Relaxed point defects in ScGeS3 (R-3)

Each is one defect in a periodic cell, named by the atoms that it adds and removes. Nearby atoms may have rearranged, and its site needn't be the most stable one. Unless it was free, the lattice is the bulk crystal's, which may come from another functional.

S in place of one Sc atom (Ge10S31Sc9, charge +2, atomic moments summing to 0.7 μB), relaxed in r2SCAN+rVV10:
50
Lattice="0 -7.2809 -6.3103 9.4581 -5.4606 0 -3.1527 -9.1011 6.3103" pbc="T T T"
Sc 3.172 -9.084 -6.275
Ge 0.016 -7.253 -5.161
S 8.372 -14.63 -4.688
S 2.03 -10.829 -4.664
S 8.356 -10.83 -4.695
S 5.228 -9.176 -4.683
S 2.191 -7.248 -4.667
S 5.33 -12.769 -4.615
S 7.294 -16.37 -1.656
S 4.239 -14.482 -1.657
S 7.485 -12.779 -1.683
S 1.116 -9.011 -1.673
S 1.092 -12.761 -1.592
S 4.121 -10.931 -1.632
S 7.399 -8.997 -1.641
S 4.258 -7.374 -1.631
S 0.87 -5.574 -1.501
Ge 6.323 -10.909 -1.264
Ge 3.145 -16.39 -1.175
Ge 0.011 -10.853 -1.238
Ge 3.202 -5.514 -1.067
Sc 6.283 -18.205 -0.026
Sc -0.006 -14.575 -0.032
Sc 6.316 -14.569 -0.022
Sc 3.17 -12.772 0.015
Sc 3.14 -9.112 -0.034
Sc 6.31 -7.282 0.023
S 0.013 -6.98 -0.03
Sc -0.003 -3.527 -0.021
Ge 6.273 -10.984 1.065
Ge 3.162 -16.371 1.154
Ge -0.01 -10.861 1.257
Ge 3.135 -5.446 1.268
S -0.85 -5.578 1.475
S 5.359 -16.365 1.592
S 2.045 -14.486 1.618
S 5.231 -12.851 1.634
S -1.076 -12.778 1.575
S 2.179 -10.908 1.607
S 5.246 -9.08 1.619
S -1.118 -9.011 1.637
S 1.971 -7.328 1.613
S 4.088 -14.569 4.692
S 1.02 -12.694 4.687
S -2.036 -10.988 4.678
S 4.234 -11.008 4.662
S 0.951 -9.104 4.676
S -2.073 -7.2 4.662
Ge 6.283 -14.557 5.129
Sc 3.14 -12.74 6.301

S in place of one Sc atom (Ge10S31Sc9, charge -2, atomic moments summing to 0.7 μB), loosely relaxed in r2SCAN+rVV10:
50
Lattice="0 -7.2809 -6.3103 9.4581 -5.4606 0 -3.1527 -9.1011 6.3103" pbc="T T T"
Ge -0.033 -7.335 -5.147
S 5.311 -12.74 -4.824
S 8.352 -14.683 -4.685
S 2.076 -10.902 -4.727
S 8.348 -10.872 -4.702
S 5.224 -9.217 -4.7
S 2.176 -7.335 -4.719
S 1.116 -5.28 -2.076
S 7.21 -12.875 -1.793
S 1.157 -9.162 -1.83
S 4.281 -7.396 -1.694
S 4.267 -14.483 -1.557
S 7.373 -9.087 -1.61
S 7.251 -16.371 -1.546
S 1.081 -12.845 -1.533
S 4.102 -10.91 -1.535
Ge 3.234 -5.474 -1.263
Ge 3.157 -16.369 -1.156
Ge 6.304 -11.011 -1.131
Ge 0.02 -10.873 -1.15
S 0.295 -6.179 -0.395
Sc 2.981 -9.046 -0.051
Sc 6.314 -18.188 0.044
Sc -0.014 -14.586 -0.008
Sc 6.298 -7.337 -0.001
Sc -0.013 -3.804 -0.003
Sc 3.146 -1.865 0.008
Sc 6.409 -14.5 0.063
Sc 3.148 -12.729 0.051
Ge 3.063 -5.567 1.091
Ge 3.157 -16.408 1.17
Ge -0.051 -10.815 1.184
Ge 6.324 -10.898 1.255
S 5.104 -9.04 1.539
S 5.333 -16.378 1.65
S 2.033 -14.525 1.643
S -1.056 -12.828 1.571
S 2.159 -10.896 1.628
S 5.194 -12.806 1.658
S -1.193 -9.075 1.805
S 2.257 -7.442 1.828
S -1.121 -5.299 1.975
S 4.126 -14.601 4.681
S 1.153 -12.645 4.664
S -2.053 -11.031 4.699
S 4.279 -10.976 4.693
S 0.961 -9.139 4.71
S -2.09 -7.218 4.732
Ge 6.316 -14.606 5.151
Sc 3.165 -12.765 6.274

S in place of one Ge atom (Ge9S31Sc10, charge +2), loosely relaxed in r2SCAN+rVV10:
50
Lattice="0 -7.2809 -6.3103 9.4581 -5.4606 0 -3.1527 -9.1011 6.3103" pbc="T T T"
S 0 -7.272 -5.311
S 8.49 -14.435 -4.716
S 5.36 -12.735 -4.725
S 8.477 -11.043 -4.708
S 2.039 -10.842 -4.713
S 5.224 -9.213 -4.68
S 1.954 -7.267 -4.709
S 7.283 -16.37 -1.634
S 4.234 -14.477 -1.606
S 1.115 -12.804 -1.622
S 7.412 -12.82 -1.605
S 4.093 -10.936 -1.601
S 1.093 -9.002 -1.592
S 7.379 -9.036 -1.617
S 4.248 -7.364 -1.649
S 0.953 -5.474 -1.641
Ge 3.153 -16.375 -1.153
Ge 3.138 -5.483 -1.153
Ge 0.014 -10.911 -1.135
Ge 6.28 -10.948 -1.142
Sc 0.034 -14.507 -0.05
Sc 0.003 -3.706 -0.061
Sc 6.348 -18.134 -0.03
Sc 6.297 -14.544 0.002
Sc 3.14 -9.117 0.027
Sc 6.245 -7.304 -0.027
Sc 3.188 -1.86 -0.005
Sc 3.167 -12.734 0.052
Sc -0.002 -7.281 0.057
Ge 3.149 -16.392 1.173
Ge 0.018 -10.904 1.192
Ge 6.316 -10.902 1.183
Ge 3.15 -5.467 1.175
S 5.343 -16.44 1.638
S -1.084 -12.823 1.608
S 1.989 -14.533 1.655
S 5.231 -12.817 1.658
S 2.204 -10.919 1.672
S -1.113 -9.025 1.658
S 5.245 -8.989 1.653
S 2.071 -7.356 1.662
S -0.951 -5.386 1.653
S 4.133 -14.573 4.686
S 1.072 -12.67 4.671
S -2.053 -10.98 4.687
S 4.267 -10.995 4.708
S 0.948 -9.11 4.721
S -2.073 -7.212 4.677
Ge 6.309 -14.559 4.907
Sc 3.105 -12.737 6.255

S in place of one Ge atom (Ge9S31Sc10, charge -2), loosely relaxed in r2SCAN+rVV10:
50
Lattice="0 -7.2809 -6.3103 9.4581 -5.4606 0 -3.1527 -9.1011 6.3103" pbc="T T T"
Sc 6.322 -10.871 -6.196
Sc 2.97 -8.983 -6.108
S 8.297 -10.752 -4.839
S 0.754 -7.919 -4.832
S 5.304 -12.761 -4.631
S 1.993 -10.9 -4.633
S 5.176 -9.12 -4.634
S 2.599 -6.927 -4.644
S 7.232 -16.418 -1.686
S 4.195 -14.507 -1.662
S 7.394 -12.808 -1.7
S 1.13 -12.75 -1.738
S 4.11 -10.901 -1.683
S 1.056 -9.005 -1.692
S 7.358 -9.016 -1.726
S 0.951 -5.456 -1.653
S 4.251 -7.281 -1.644
Ge 3.107 -16.428 -1.185
Ge -0.045 -10.902 -1.237
Ge 6.31 -10.901 -1.242
Ge 3.139 -5.381 -1.162
Sc 6.286 -14.587 -0.1
Sc 0.084 -14.464 -0.125
Sc 3.175 -12.712 -0.063
Sc 3.128 -9.069 -0.102
Sc -0.016 -7.257 -0.065
Sc 6.279 -7.311 0.046
Sc -0.082 -3.629 -0.016
Sc 6.246 -18.259 0.101
Ge 3.153 -16.371 1.147
Ge -0.02 -10.893 1.09
Ge 6.283 -10.92 1.091
Ge 3.145 -5.455 1.163
S 5.212 -12.825 1.545
S 2.175 -10.889 1.521
S -1.127 -9.011 1.546
S 8.16 -7.62 1.485
S 5.338 -16.289 1.602
S 2.122 -14.409 1.569
S -1.047 -12.772 1.612
S 5.089 -9.092 1.587
S 2.039 -7.377 1.551
S -0.998 -5.553 1.592
S -2.099 -10.968 4.727
S 4.234 -11 4.651
S 0.931 -9.111 4.653
S 1.035 -12.569 4.759
S 4.229 -14.57 4.928
S -2.11 -7.34 4.891
Ge 6.334 -14.653 5.663

S in place of one Ge atom (Ge9S31Sc10, charge +1, atomic moments summing to 0.7 μB), relaxed in r2SCAN+rVV10:
50
Lattice="0 -7.2809 -6.3103 9.4581 -5.4606 0 -3.1527 -9.1011 6.3103" pbc="T T T"
S 0 -7.276 -5.023
S 8.366 -14.638 -4.75
S 5.347 -12.734 -4.716
S 8.371 -10.861 -4.742
S 2.043 -10.849 -4.703
S 5.23 -9.19 -4.68
S 2.182 -7.257 -4.741
S 4.253 -7.352 -1.662
S 0.951 -5.473 -1.654
S 7.274 -16.379 -1.648
S 4.236 -14.478 -1.629
S 1.112 -12.806 -1.64
S 7.415 -12.821 -1.634
S 4.101 -10.934 -1.627
S 1.083 -9.008 -1.64
S 7.38 -9.038 -1.64
Ge 3.152 -16.38 -1.176
Ge 0.005 -10.916 -1.166
Ge 6.292 -10.941 -1.171
Ge 3.138 -5.471 -1.172
Sc 6.333 -18.145 -0.008
Sc 6.297 -14.556 -0.021
Sc 0.035 -14.528 -0.036
Sc 3.169 -12.737 0.019
Sc 3.138 -9.106 -0.025
Sc 0.006 -7.288 0.022
Sc 6.258 -7.305 -0.013
Sc -0.007 -3.691 -0.041
Sc 3.182 -1.842 0.002
Ge 3.162 -16.381 1.151
Ge 0.013 -10.901 1.16
Ge 6.304 -10.919 1.156
Ge 3.151 -5.461 1.156
S 5.35 -16.397 1.633
S 2.034 -14.506 1.64
S -1.073 -12.81 1.615
S 5.223 -12.827 1.63
S 2.204 -10.911 1.621
S -1.112 -9.023 1.628
S 5.209 -9.021 1.627
S 2.072 -7.362 1.625
S -0.964 -5.438 1.634
S 1.074 -12.664 4.657
S 4.265 -10.988 4.679
S 0.96 -9.105 4.686
S 4.161 -14.573 4.755
S -2.07 -10.955 4.759
S -2.093 -7.243 4.756
Ge 6.305 -14.564 5.231
Sc 3.116 -12.731 6.263

S in place of one Ge atom (Ge9S31Sc10, charge -1, atomic moments summing to 0.7 μB), relaxed in r2SCAN+rVV10:
50
Lattice="0 -7.2809 -6.3103 9.4581 -5.4606 0 -3.1527 -9.1011 6.3103" pbc="T T T"
S 8.226 -10.602 -4.796
S 2.046 -10.85 -4.695
S 5.171 -9.114 -4.68
S 0.359 -7.341 -4.709
S 2.409 -7.229 -4.739
S 5.329 -12.734 -4.65
S 7.24 -16.391 -1.682
S 4.222 -14.482 -1.669
S 1.106 -12.794 -1.699
S 7.415 -12.806 -1.687
S 4.114 -10.921 -1.669
S 1.068 -9.026 -1.683
S 7.371 -9.025 -1.689
S 0.963 -5.476 -1.66
S 4.269 -7.34 -1.649
Ge 3.147 -16.399 -1.21
Ge -0.036 -10.92 -1.224
Ge 6.313 -10.914 -1.211
Ge 3.148 -5.46 -1.177
Sc 6.301 -14.558 -0.082
Sc 0.041 -14.504 -0.079
Sc 3.141 -9.097 -0.079
Sc 3.174 -19.98 0.044
Sc 6.244 -18.177 0.049
Sc 3.168 -12.722 -0.044
Sc 0.001 -7.287 -0.042
Sc -0.073 -3.682 0.011
Sc 6.309 -7.326 0.079
Ge 3.167 -16.36 1.123
Ge -0.014 -10.922 1.105
Ge 6.291 -10.932 1.123
Ge 3.168 -5.444 1.151
S 8.229 -7.621 1.522
S 5.343 -16.267 1.612
S 2.07 -14.454 1.575
S -1.077 -12.81 1.611
S 5.207 -12.834 1.568
S 2.176 -10.911 1.551
S 5.112 -9.092 1.612
S -1.113 -9.035 1.573
S 2.067 -7.363 1.565
S -0.985 -5.57 1.618
S 1.09 -12.668 4.644
S 4.24 -10.988 4.612
S 0.959 -9.102 4.647
S 4.222 -14.573 4.912
S -2.095 -10.929 4.867
S -2.126 -7.294 4.87
Ge 6.313 -14.584 5.633
Sc 0.05 -10.97 6.28
